Relaxed surfaces of AuPt5 (P4/mmm)

Miller indices refer to the conventional cell with roughly a = 2.8 Å, c = 11.8 Å. A slab's termination, or an adsorbate's site, needn't be the most stable one. Unless it was free, the lattice is the bulk crystal's, which may come from another functional.

A (001) slab with H added as an adsorbate (Au4HPt20), relaxed in RPBE with the first 16 atoms held:
25
Lattice="5.6751 0 0 0 5.6751 0 0 0 24.2463" pbc="T T F"
Au 0 0 5.876
Au 2.838 0 5.876
Au 0 2.838 5.876
Au 2.838 2.838 5.876
Pt 1.419 1.419 7.993
Pt 4.256 1.419 7.993
Pt 1.419 4.256 7.993
Pt 4.256 4.256 7.993
Pt 0 0 9.967
Pt 2.838 0 9.967
Pt 0 2.838 9.967
Pt 2.838 2.838 9.967
Pt 1.419 1.419 11.938
Pt 4.256 1.419 11.938
Pt 1.419 4.256 11.938
Pt 4.256 4.256 11.938
Pt 0.002 0 13.905
Pt 2.836 0 13.905
Pt 0.007 2.838 13.911
Pt 2.83 2.838 13.911
Pt 4.256 1.426 15.834
Pt 4.256 4.249 15.834
Pt 1.419 1.436 15.898
Pt 1.419 4.24 15.898
H 1.419 0 16.913

A (001) slab with H added as an adsorbate (Au4HPt20), relaxed in RPBE with the first 16 atoms held:
25
Lattice="5.6751 0 0 0 5.6751 0 0 0 24.2463" pbc="T T F"
Au 0 0 5.876
Au 2.838 0 5.876
Au 0 2.838 5.876
Au 2.838 2.838 5.876
Pt 1.419 1.419 7.993
Pt 4.256 1.419 7.993
Pt 1.419 4.256 7.993
Pt 4.256 4.256 7.993
Pt 0 0 9.967
Pt 2.838 0 9.967
Pt 0 2.838 9.967
Pt 2.838 2.838 9.967
Pt 1.419 1.419 11.938
Pt 4.256 1.419 11.938
Pt 1.419 4.256 11.938
Pt 4.256 4.256 11.938
Pt 0.007 0.007 13.912
Pt 2.83 0.007 13.911
Pt 0.006 2.831 13.912
Pt 2.83 2.831 13.912
Pt 4.255 1.419 15.831
Pt 1.419 4.257 15.831
Pt 4.256 4.256 15.841
Pt 1.419 1.419 15.985
H 1.416 1.421 17.545

A (001) slab with OH added as an adsorbate (Au4HOPt20), relaxed in RPBE with the first 16 atoms held:
26
Lattice="5.6751 0 0 0 5.6751 0 0 0 24.2463" pbc="T T F"
Au 0 0 5.876
Au 2.838 0 5.876
Au 0 2.838 5.876
Au 2.838 2.838 5.876
Pt 1.419 1.419 7.993
Pt 4.256 1.419 7.993
Pt 1.419 4.256 7.993
Pt 4.256 4.256 7.993
Pt 0 0 9.967
Pt 2.838 0 9.967
Pt 0 2.838 9.967
Pt 2.838 2.838 9.967
Pt 1.419 1.419 11.938
Pt 4.256 1.419 11.938
Pt 1.419 4.256 11.938
Pt 4.256 4.256 11.938
Pt 0.027 0 13.909
Pt 2.83 0 13.912
Pt 0.026 2.838 13.896
Pt 2.807 2.838 13.911
Pt 4.275 1.422 15.795
Pt 4.275 4.253 15.795
Pt 1.44 1.514 15.957
Pt 1.44 4.161 15.957
O 1.407 0 17.443
H 0.486 0 17.773

A (001) slab with OH added as an adsorbate (Au4HOPt20), relaxed in RPBE with the first 16 atoms held:
26
Lattice="5.6751 0 0 0 5.6751 0 0 0 24.2463" pbc="T T F"
Au 0 0 5.876
Au 2.838 0 5.876
Au 0 2.838 5.876
Au 2.838 2.838 5.876
Pt 1.419 1.419 7.993
Pt 4.256 1.419 7.993
Pt 1.419 4.256 7.993
Pt 4.256 4.256 7.993
Pt 0 0 9.967
Pt 2.838 0 9.967
Pt 0 2.838 9.967
Pt 2.838 2.838 9.967
Pt 1.419 1.419 11.938
Pt 4.256 1.419 11.938
Pt 1.419 4.256 11.938
Pt 4.256 4.256 11.938
Pt 2.843 2.843 13.904
Pt 5.652 2.859 13.913
Pt 2.859 5.652 13.913
Pt 5.668 5.668 13.898
Pt 1.42 1.42 15.828
Pt 4.26 1.413 15.8
Pt 1.413 4.26 15.8
Pt 4.263 4.263 16.037
O 4.183 4.183 18.011
H 4.831 4.831 18.346
